Crystal record: AlGaTeSSe (Pc)

This crystal was built from Al2S2Se (I41md; itself a constructed crystal) by replacing 50% of the S by Te in an ordered pattern, then making a 2 + 2 superlattice of Al and Ga (100) planes (on the ordered crystal's own axes).

HSE06: hybrid DFT (VASP), gave the structure
r2SCAN: meta-GGA DFT (VASP), relaxed for itself
PET-OMAD-S: machine-learned potential, relaxed for itself

Computing times, on virtual CPUs of a shared Intel Xeon server
Method | k-points | One run
HSE06 (VASP) | 2×2×2 | not given
r2SCAN (VASP) | 3×3×2 | not given
TASK (GPAW) | 3×3×2 | 9.7 min on 2 CPUs
PET-OMAD-S | n/a | under 1 s on 1 CPU
One run is the wall time to compute the 20-atom cell from scratch, at fixed geometry with those k-points, plus any analysis of its bands, orbitals and charges, which differs between methods. Semilocal runs correct the energies, forces and stresses of HSE06 (VASP) for a coarse k-mesh, and a single run's time leaves them out.

Spin-orbit coupling is left out of the properties listed below, though the crystal holds Te. The formation energy's elemental references include the S8 molecule. The HSE06 k-mesh is coarse, which can put its gap about 0.05 eV off.

data_AlGaTeSSe
_symmetry_space_group_name_H-M 'Pc'
_symmetry_Int_Tables_number 7
_cell_length_a 8.112
_cell_length_b 9.86
_cell_length_c 7.257
_cell_angle_alpha 90
_cell_angle_beta 95.26
_cell_angle_gamma 90
loop_
_atom_site_label
_atom_site_fract_x
_atom_site_fract_y
_atom_site_fract_z
Ga1 0.3822 0.2415 0.38
Al1 0.885 0.2617 0.3777
Al2 0.117 0.5137 0.1149
Ga2 0.6208 0.0107 0.6159
Te1 0.1513 0.2192 0.6121
Te2 0.6539 0.7215 0.1096
S1 0.4417 0.0093 0.3412
S2 0.9435 0.49 0.3417
Se1 0.3482 0.3725 0.1063
Se2 0.852 0.1334 0.1052

Property | Method and value
Band gap (eV) | HSE06 gives 2.78, r2SCAN gives 2.31
Formation energy (eV/atom) | HSE06 gives −0.756, r2SCAN gives −0.762, PET-OMAD-S gives −0.603
Volume per atom (Å³) | HSE06 gives 28.90, r2SCAN gives 28.85, PET-OMAD-S gives 28.15
Bulk modulus (GPa) | PET-OMAD-S gives 24

In HSE06 the gap is indirect; the valence edge is mainly Te p and Se p.

At 0 K, PET-OMAD-S finds no imaginary vibration at the zone centre.